Relaxed point defects in BaYAuTe3 (Cmcm)

Each is one defect in a periodic cell, named by the atoms that it adds and removes. Nearby atoms may have rearranged, and its site needn't be the most stable one. Unless it was free, the lattice is the bulk crystal's, which may come from another functional.

Y in place of one Te atom (Au8Ba8Te23Y9, charge -1), loosely relaxed in r2SCAN+rVV10:
48
Lattice="-6.6819 -7.4644 0 4.4546 0 11.4053 -11.1365 7.4644 0" pbc="T T T"
Y -13.397 0.064 0.085
Y -6.654 -7.393 0.291
Te -2.233 -2.014 0.544
Te -11.178 -2.027 0.635
Te -8.914 5.389 0.577
Au -6.626 -0.79 1.505
Au -2.115 -0.41 2.732
Au -15.541 -0.544 2.814
Te -8.813 0.972 2.765
Au -11.241 -0.473 2.913
Te -13.423 1.265 2.876
Ba -6.68 3.726 2.882
Ba -11.106 3.815 2.881
Ba -4.455 -3.323 2.971
Te -4.587 0.875 2.994
Te -6.622 -6.303 3.139
Ba -9.023 -3.787 3.105
Te -11.185 -2.106 5.183
Te -6.733 -2.064 5.186
Te -2.205 -2.012 5.176
Te -8.94 5.38 5.158
Y -13.392 -0.056 5.61
Y -8.901 -0.005 5.689
Te -4.536 -5.377 5.911
Y 0.002 -0.046 6.125
Te -11.076 2.045 6.146
Y -4.562 -0.072 6.155
Te -6.781 2.158 6.162
Te -2.324 2.023 6.439
Ba -2.422 -4.601 8.148
Ba -6.72 -3.78 8.482
Au -10.958 0.56 8.548
Ba -8.848 3.622 8.477
Te -8.701 -0.931 8.62
Au -5.852 0.926 8.607
Ba -4.476 3.911 8.58
Te -6.788 6.648 8.638
Au -2.019 0.496 8.698
Au 1.522 0.803 8.668
Te -0.302 -1.714 8.801
Te -4.044 -1.678 8.85
Te -2.218 2.158 10.846
Y -2.15 -2.751 10.904
Te -11.218 2.232 10.927
Te -6.881 2.292 10.96
Te -4.172 -5 11.248
Y -4.703 0.203 11.205
Y 0.248 0.274 11.285

Y in place of one Te atom (Au8Ba8Te23Y9, charge +2, atomic moments summing to 0.6 μB), loosely relaxed in r2SCAN+rVV10:
48
Lattice="-6.6819 -7.4644 0 4.4546 0 11.4053 -11.1365 7.4644 0" pbc="T T T"
Y -0.021 0.042 0.148
Y -9.051 0.228 0.113
Y -4.266 0.336 0.107
Y -13.379 0.038 0.179
Te -2.317 -2.07 0.589
Te -11.122 -2.037 0.648
Te -8.937 5.427 0.59
Au -6.63 -0.851 1.619
Au -2.198 -0.235 2.561
Ba -11.073 3.75 2.808
Ba -4.501 -3.542 2.928
Au -15.554 -0.567 2.874
Au -11.183 -0.49 2.899
Ba -6.698 3.812 2.866
Te -6.634 -6.284 3.021
Ba -8.994 -3.708 2.976
Te -8.765 0.982 2.963
Te -4.636 0.971 3.038
Te -13.406 1.204 2.977
Te -2.236 -2.047 4.982
Te -11.184 -2.16 5.18
Te -6.683 -2.135 5.162
Te -8.959 5.313 5.175
Y -13.382 -0.131 5.737
Y -8.871 -0.153 5.83
Y -0.093 -0.111 5.841
Y -4.506 -0.119 5.969
Te -11.007 1.972 6.133
Te -4.607 -5.545 6.265
Te -2.307 2.014 6.305
Te -6.682 2.002 6.396
Ba -2.205 -3.973 7.79
Ba -6.747 -3.754 8.448
Au -11.127 0.623 8.498
Ba -8.911 3.659 8.49
Au -6.401 0.469 8.645
Au -2.192 0.61 8.614
Ba -4.461 3.703 8.564
Te -8.901 -1.059 8.731
Au 2.166 0.577 8.677
Te -6.703 6.409 8.672
Te -0.121 -1.236 8.842
Te -4.242 -1.34 8.889
Te -4.262 -5.071 10.841
Te -11.246 2.244 10.837
Te -6.775 2.177 10.84
Te -2.207 2.205 10.863
Y -2.063 -2.746 10.964

Y in place of one Ba atom (Au8Ba7Te24Y9, charge +1), relaxed in r2SCAN+rVV10:
48
Lattice="-6.6819 -7.4644 0 4.4546 0 11.4053 -11.1365 7.4644 0" pbc="T T T"
Y -8.792 -0.004 0.033
Y -11.129 7.452 0.041
Y -4.427 -0.051 0.09
Te -6.67 -2.178 0.57
Te -2.163 -2.151 0.622
Te -11.194 -2.072 0.631
Te -8.755 5.306 0.595
Ba -8.966 -3.696 2.842
Y -13.315 -2.199 2.844
Au -6.738 -0.669 2.839
Te -13.374 0.877 2.836
Te -8.631 1.364 2.825
Au -9.352 6.807 2.81
Te -6.856 -6.344 2.883
Ba -4.456 -3.762 2.854
Au -2.653 -0.603 2.856
Au -10.531 -0.517 2.862
Te -4.633 1.241 2.868
Ba -11.114 3.707 2.853
Te -6.671 -2.161 5.125
Te -2.166 -2.154 5.099
Te -11.21 -2.087 5.054
Te -8.775 5.337 5.091
Y -8.791 0.028 5.601
Y -4.415 -0.056 5.661
Y 0.011 -0.047 5.746
Y -13.338 0.084 5.918
Te -2.19 2.044 6.242
Te -4.456 -5.384 6.255
Te -11.076 2.083 6.263
Te -6.617 2.078 6.27
Te -8.968 -1.233 8.443
Ba -2.251 -3.777 8.533
Au -2.307 0.516 8.542
Au 2.281 0.501 8.505
Au -6.883 0.573 8.531
Ba -4.425 3.488 8.543
Ba -8.901 3.616 8.549
Ba -6.684 -3.895 8.556
Te -4.533 -1.155 8.577
Te 0.014 -1.171 8.583
Au -11.179 0.546 8.554
Te -6.644 6.226 8.62
Te -4.43 -5.434 10.816
Te -2.158 2.047 10.813
Te -11.144 2.088 10.828
Te -6.628 2.062 10.848
Y -8.898 0.067 11.155

Y in place of one Au atom (Au7Ba8Te24Y9, charge +2), relaxed in r2SCAN+rVV10:
48
Lattice="-6.6819 -7.4644 0 4.4546 0 11.4053 -11.1365 7.4644 0" pbc="T T T"
Y -13.404 -0.007 0.041
Te -11.144 -2.131 0.546
Te -2.242 -2.115 0.532
Te -6.674 -2.027 0.605
Te -8.92 5.352 0.574
Te -6.675 -6.293 2.832
Au -15.58 -0.515 2.834
Te -4.232 1.199 2.839
Ba -11.168 3.923 2.841
Ba -6.704 3.92 2.846
Ba -4.388 -3.72 2.851
Ba -8.909 -3.609 2.86
Au -11.303 -0.696 2.862
Au -2.052 -0.675 2.856
Y -6.679 -0.219 2.888
Te -13.337 1.153 2.867
Te -9.145 1.194 2.85
Te -6.66 -2.062 5.129
Te -8.918 5.361 5.115
Te -11.151 -2.151 5.169
Te -2.232 -2.12 5.163
Y -13.389 -0.02 5.717
Y 0.029 -0.004 5.655
Y -4.294 0.019 5.839
Y -9.066 -0.017 5.877
Te -6.687 1.985 6.149
Te -4.453 -5.377 6.288
Te -11.171 2.104 6.255
Te -2.181 2.115 6.285
Te -0.017 -1.172 8.502
Au -11.077 0.536 8.512
Au -6.599 0.553 8.497
Ba -8.908 3.631 8.484
Ba -4.466 3.635 8.549
Ba -6.675 -3.884 8.577
Ba -2.209 -3.879 8.57
Te -8.877 -1.191 8.613
Te -4.439 -1.228 8.558
Au 2.192 0.541 8.595
Au -2.261 0.56 8.566
Te -6.68 6.317 8.557
Te -11.125 2.079 10.817
Te -6.74 2.098 10.776
Te -4.401 -5.343 10.851
Te -2.246 2.02 10.899
Y 0.14 0.02 11.241
Y -4.612 0.029 11.273
Y -6.66 7.445 11.402

Au in place of one Te atom (Au9Ba8Te23Y8, charge -1), relaxed in r2SCAN+rVV10:
48
Lattice="-6.6819 -7.4644 0 4.4546 0 11.4053 -11.1365 7.4644 0" pbc="T T T"
Y -13.372 -0.009 0.03
Y 0.023 0.004 0.22
Te -2.31 -2.066 0.509
Te -6.712 -2.013 0.511
Te -11.124 -2.071 0.554
Te -8.829 5.311 0.561
Ba -8.887 -3.481 2.837
Ba -4.469 -3.484 2.805
Au -11.452 -0.538 2.831
Au -6.417 -0.471 2.827
Te -8.915 1.013 2.845
Te -4.208 1.129 2.802
Ba -11.21 3.57 2.832
Au -6.674 -5.796 2.861
Au -1.336 -0.827 2.851
Te -13.687 1.038 2.89
Ba -6.646 3.714 2.857
Au -9.722 6.64 2.865
Te -11.144 -2.072 5.147
Te -6.725 -2.014 5.136
Te -2.331 -2.101 5.154
Te -8.839 5.288 5.165
Y -0.007 -0.029 5.512
Y -4.487 0.043 5.668
Y -13.398 -0.042 5.776
Y -8.95 0.025 5.76
Te -4.505 -5.384 6.201
Te -2.205 2.092 6.218
Te -11.179 2.108 6.252
Te -6.718 2.124 6.286
Te -0.002 -1.103 8.446
Ba -6.666 -3.868 8.512
Ba -2.21 -3.849 8.545
Te -4.433 -1.162 8.516
Au -11.018 0.581 8.519
Au -6.607 0.55 8.547
Au 2.267 0.593 8.5
Ba -4.466 3.675 8.517
Te -8.865 -1.168 8.576
Au -2.211 0.592 8.557
Ba -8.931 3.706 8.568
Te -6.651 6.373 8.68
Te -4.419 -5.37 10.834
Te -6.71 2.115 10.82
Te -2.252 2.148 10.809
Te -11.155 2.08 10.858
Y -4.474 0.035 11.333
Y -0.025 0.036 11.321

Au in place of one Te atom (Au9Ba8Te23Y8, charge -3), loosely relaxed in r2SCAN+rVV10:
48
Lattice="-6.6819 -7.4644 0 4.4546 0 11.4053 -11.1365 7.4644 0" pbc="T T T"
Y -13.384 -0.001 0.085
Te -2.297 -2.127 0.44
Te -6.703 -2.077 0.514
Y 0.025 0.021 0.503
Te -8.79 5.276 0.532
Te -11.122 -2.098 0.554
Au -6.612 -5.737 2.845
Ba -8.956 -3.681 2.84
Ba -4.41 -3.535 2.805
Au -11.316 -0.604 2.845
Au -6.793 -0.544 2.844
Au -1.733 -0.455 2.847
Te -4.482 1.048 2.761
Te -8.999 1.142 2.849
Ba -11.176 3.946 2.846
Au -9.353 6.955 2.848
Te -13.398 1.16 2.926
Ba -6.672 3.773 2.868
Te -6.724 -2.09 5.136
Te -2.309 -2.159 5.207
Te -11.125 -2.102 5.176
Y 0.013 0.003 5.189
Te -8.792 5.283 5.198
Y -4.459 -0.029 5.637
Y -8.908 -0.004 5.733
Y -13.376 -0.05 5.81
Te -4.473 -5.407 6.22
Te -2.234 2.045 6.22
Te -11.133 2.099 6.246
Te -6.677 2.091 6.264
Te -0.04 -1.086 8.318
Ba -6.677 -3.954 8.49
Ba -2.215 -3.87 8.538
Te -4.491 -1.215 8.53
Au 2.239 0.549 8.527
Au -10.972 0.582 8.499
Au -6.642 0.569 8.545
Ba -4.468 3.672 8.548
Te -8.844 -1.188 8.587
Au -2.326 0.54 8.58
Ba -8.922 3.742 8.563
Te -6.622 6.408 8.748
Te -4.429 -5.402 10.846
Te -6.683 2.086 10.832
Te -2.227 2.098 10.813
Te -11.144 2.059 10.854
Y 0.017 -0.058 11.238
Y -4.446 -0.007 11.374

Au in place of one Te atom (Au9Ba8Te23Y8, charge -2, atomic moments summing to 0.6 μB), relaxed in r2SCAN+rVV10:
48
Lattice="-6.6819 -7.4644 0 4.4546 0 11.4053 -11.1365 7.4644 0" pbc="T T T"
Y -13.369 -0.016 0.054
Y 0.031 0.035 0.34
Te -2.299 -2.091 0.471
Te -6.706 -2.045 0.506
Te -8.814 5.292 0.544
Te -11.108 -2.083 0.566
Au -6.6 -5.773 2.849
Ba -8.895 -3.598 2.841
Ba -4.446 -3.461 2.809
Au -1.439 -0.676 2.846
Au -11.414 -0.541 2.84
Au -6.623 -0.478 2.827
Te -4.337 1.075 2.787
Ba -11.215 3.71 2.83
Te -13.601 1.074 2.9
Te -8.966 1.084 2.852
Ba -6.667 3.744 2.863
Au -9.613 6.727 2.857
Te -6.728 -2.046 5.136
Te -11.124 -2.086 5.154
Te -2.306 -2.125 5.183
Te -8.817 5.282 5.183
Y 0.015 0.013 5.366
Y -4.471 0.005 5.658
Y -13.381 -0.051 5.789
Y -8.925 0.012 5.75
Te -4.475 -5.384 6.22
Te -11.151 2.104 6.24
Te -2.225 2.073 6.225
Te -6.693 2.107 6.28
Te -0.025 -1.09 8.376
Ba -6.668 -3.901 8.5
Ba -2.212 -3.858 8.542
Te -4.464 -1.186 8.526
Au -6.643 0.546 8.543
Au -11.01 0.586 8.503
Au 2.239 0.576 8.523
Ba -4.472 3.672 8.535
Te -8.865 -1.18 8.582
Au -2.279 0.566 8.573
Ba -8.92 3.729 8.564
Te -6.641 6.396 8.715
Te -4.427 -5.376 10.845
Te -11.133 2.075 10.847
Te -6.698 2.095 10.824
Te -2.229 2.125 10.815
Y -0.001 -0.01 11.279
Y -4.451 0.017 11.356

Au in place of one Ba atom (Au9Ba7Te24Y8, charge -1), loosely relaxed in r2SCAN+rVV10:
48
Lattice="-6.6819 -7.4644 0 4.4546 0 11.4053 -11.1365 7.4644 0" pbc="T T T"
Y -13.415 0.027 0.039
Y -9.012 0.003 0.146
Y -4.385 -0.075 0.2
Te -6.714 -2.104 0.617
Te -11.125 -2.058 0.724
Te -2.16 -2.112 0.665
Te -9.069 5.481 0.7
Te -6.733 -6.39 2.873
Ba -8.97 -3.685 2.909
Ba -4.473 -3.724 2.896
Au -6.676 -0.62 2.898
Au -2.594 -0.515 2.891
Te -13.276 1.172 2.866
Te -8.698 1.319 2.886
Te -4.629 1.28 2.911
Au -15.482 -0.482 3.013
Au -10.771 -0.425 2.959
Ba -11.036 3.811 2.978
Te -11.167 -2.1 5.116
Te -2.224 -2.123 5.128
Te -6.694 -2.131 5.183
Te -8.914 5.357 5.208
Y -13.369 -0.064 5.659
Y -8.942 -0.021 5.669
Y -4.478 -0.021 5.713
Y 0.03 -0.036 5.728
Te -2.235 2.155 6.208
Te -4.441 -5.392 6.305
Te -11.157 2.054 6.346
Te -6.689 2.065 6.305
Au -2.219 0.227 8.07
Ba -6.711 -3.897 8.527
Ba -8.908 3.604 8.545
Ba -4.446 3.601 8.523
Ba -2.207 -3.781 8.552
Te -8.867 -1.168 8.591
Au -6.622 0.622 8.61
Au 2.332 0.579 8.631
Te -6.656 6.293 8.562
Te -4.5 -1.194 8.651
Te 0.071 -1.151 8.671
Au -11.065 0.516 8.679
Te -2.219 1.759 10.618
Te -4.507 -5.318 10.876
Te -6.698 2.135 10.906
Te -11.155 2.154 10.871
Y -2.281 -7.379 11.347
Au -2.339 4.313 11.37

Au in place of one Y atom (Au9Ba8Te24Y7, charge -2), relaxed in r2SCAN+rVV10:
48
Lattice="-6.6819 -7.4644 0 4.4546 0 11.4053 -11.1365 7.4644 0" pbc="T T T"
Y -8.886 0.004 0.012
Y -13.345 0.044 0.082
Te -2.411 -2.233 0.49
Te -6.681 -2.129 0.545
Te -11.061 -2.108 0.561
Te -8.713 5.363 0.57
Au -1.395 0.251 0.799
Ba -11.086 4.139 2.632
Te -6.545 -6.407 2.837
Ba -8.854 -3.776 2.78
Ba -4.454 -3.766 2.806
Au -11.077 -0.578 2.802
Au -6.944 -0.576 2.781
Au -15.312 -0.505 2.787
Te -4.585 1.142 2.798
Ba -6.639 3.905 2.838
Te -8.945 1.271 2.859
Te -13.188 1.243 2.952
Au -2.713 -0.764 3.051
Te -11.05 -2.105 5.121
Te -6.646 -2.108 5.07
Te -8.841 5.391 5.121
Te -2.119 -2.177 5.187
Y -4.398 -0.055 5.707
Y -8.861 0.014 5.697
Y 0.072 0.013 5.691
Y -13.279 -0.039 5.848
Te -4.393 -5.355 6.224
Te -11.047 2.122 6.236
Te -6.593 2.079 6.247
Te -2.224 2.08 6.201
Ba -6.72 -3.799 8.412
Au 2.143 0.493 8.447
Te -4.359 -1.234 8.545
Te -0.038 -1.24 8.492
Au -6.489 0.537 8.523
Au -11.096 0.567 8.494
Au -2.157 0.574 8.499
Ba -8.823 3.673 8.523
Ba -4.443 3.772 8.548
Te -8.822 -1.098 8.564
Ba -2.148 -4.071 8.7
Te -6.667 6.419 8.714
Te -4.669 -5.26 10.686
Te -10.934 2.124 10.803
Te -6.595 2.1 10.797
Te -2.245 2.1 10.76
Y -0.005 -0.015 11.309

Au in place of one Y atom (Au9Ba8Te24Y7, charge -1, atomic moments summing to 0.7 μB), loosely relaxed in r2SCAN+rVV10:
48
Lattice="-6.6819 -7.4644 0 4.4546 0 11.4053 -11.1365 7.4644 0" pbc="T T T"
Y -8.887 0.004 0.014
Y -13.302 0.042 0.076
Te -2.446 -2.236 0.474
Te -6.713 -2.142 0.538
Te -11.059 -2.125 0.555
Te -8.686 5.371 0.56
Au -1.469 0.266 0.825
Ba -11.095 4.157 2.609
Te -6.534 -6.44 2.813
Ba -8.853 -3.777 2.797
Ba -4.463 -3.76 2.82
Au -11.045 -0.579 2.781
Au -6.9 -0.578 2.775
Au -15.294 -0.504 2.783
Te -4.579 1.117 2.817
Te -13.163 1.231 2.941
Te -8.94 1.255 2.855
Ba -6.63 3.88 2.854
Au -2.682 -0.79 3.069
Te -11.056 -2.096 5.116
Te -6.656 -2.107 5.072
Te -8.846 5.394 5.11
Te -2.125 -2.182 5.216
Y -4.407 -0.059 5.714
Y -8.862 0.009 5.691
Y 0.064 0.019 5.694
Y -13.292 -0.041 5.838
Te -4.395 -5.357 6.235
Te -11.049 2.123 6.236
Te -6.594 2.072 6.24
Te -2.23 2.07 6.204
Ba -6.72 -3.795 8.398
Au 2.141 0.493 8.449
Te -0.038 -1.223 8.505
Au -6.512 0.543 8.526
Au -11.073 0.58 8.489
Au -2.178 0.562 8.509
Ba -8.791 3.69 8.495
Ba -4.444 3.762 8.525
Te -4.367 -1.222 8.553
Te -8.82 -1.09 8.561
Ba -2.15 -4.066 8.706
Te -6.649 6.474 8.752
Te -4.684 -5.266 10.677
Te -10.911 2.13 10.8
Te -6.581 2.114 10.798
Te -2.259 2.113 10.758
Y -0.054 -0.014 11.323
